Relaxed surfaces of Ti6Sn7O26 (P-421m)

Miller indices refer to the conventional cell with roughly a = 4.7 Å, c = 40.1 Å. A slab's termination, or an adsorbate's site, needn't be the most stable one. Unless it was free, the lattice is the bulk crystal's, which may come from another functional.

A (001) slab (52 O, 14 Sn and 12 Ti atoms), relaxed in r2SCAN:
78
Lattice="4.6849 0 0 0 4.6849 0 0 0 53.4594" pbc="T T F"
O 3.349 1.007 7.291
O 1.336 3.678 7.291
Ti 0 2.342 7.614
Ti 2.342 0 8.455
O 0.934 1.408 8.796
O 3.751 3.276 8.796
O 3.266 0.923 10.239
O 1.419 3.762 10.239
Ti 0 2.342 10.439
Ti 2.342 0 11.563
O 0.914 1.428 11.728
O 3.771 3.257 11.728
O 3.259 0.917 13.193
O 1.426 3.768 13.193
Ti 0 2.342 13.293
Ti 2.342 0 14.573
O 0.929 1.413 14.631
O 3.755 3.272 14.631
O 3.241 0.898 16.167
O 1.444 3.787 16.167
Sn 0 2.342 16.256
Sn 2.342 0 17.798
O 0.911 1.432 17.843
O 3.774 3.253 17.843
O 3.25 0.907 19.436
O 1.435 3.778 19.436
Sn 0 2.342 19.462
Sn 2.342 0 21.055
O 0.909 1.434 21.071
O 3.776 3.251 21.071
O 3.25 0.908 22.68
Sn 0 2.342 22.689
O 1.435 3.777 22.68
Sn 2.342 0 24.298
O 0.908 1.434 24.304
O 3.777 3.251 24.304
O 3.251 0.908 25.919
Sn 0 2.342 25.923
O 1.434 3.777 25.919
Sn 2.342 0 27.536
O 0.908 1.434 27.541
O 3.777 3.251 27.541
O 3.251 0.908 29.155
Sn 0 2.342 29.161
O 1.434 3.777 29.155
Sn 2.342 0 30.771
O 0.908 1.435 30.78
O 3.777 3.25 30.78
O 3.251 0.909 32.389
Sn 0 2.342 32.404
O 1.434 3.776 32.389
Sn 2.342 0 33.998
O 0.907 1.435 34.024
O 3.778 3.25 34.024
O 3.253 0.911 35.616
O 1.432 3.774 35.616
Sn 0 2.342 35.661
Sn 2.342 0 37.204
O 0.898 1.444 37.293
O 3.787 3.241 37.293
O 3.272 0.929 38.828
O 1.413 3.755 38.828
Ti 0 2.342 38.886
Ti 2.342 0 40.167
O 0.917 1.426 40.266
O 3.768 3.259 40.266
O 3.257 0.914 41.731
O 1.428 3.771 41.731
Ti 0 2.342 41.896
Ti 2.342 0 43.02
O 0.923 1.419 43.22
O 3.762 3.266 43.22
O 3.276 0.934 44.663
O 1.408 3.751 44.663
Ti 0 2.342 45.004
Ti 2.342 0 45.846
O 1.007 1.336 46.169
O 3.678 3.349 46.169
